Relaxed structures from a DFT study of the gas-phase protolysis TaF5 + HI → TaF4I + HF

They can include metastable forms and fragments. Learned potentials proposed many of the starting structures.

The products' complex (5 F, 1 H, 1 I and 1 Ta atoms, singlet), relaxed in ωB97X-D3(BJ):
8
pbc="F F F"
Ta 0.525 0.183 -0.271
F 2.34 0.352 -0.466
F -0.17 1.087 -1.739
F 0.319 -1.435 -1.191
F 0.243 1.708 0.779
F -1.784 -0.062 0.025
I 0.327 -1.263 2.031
H -1.8 -0.57 0.831
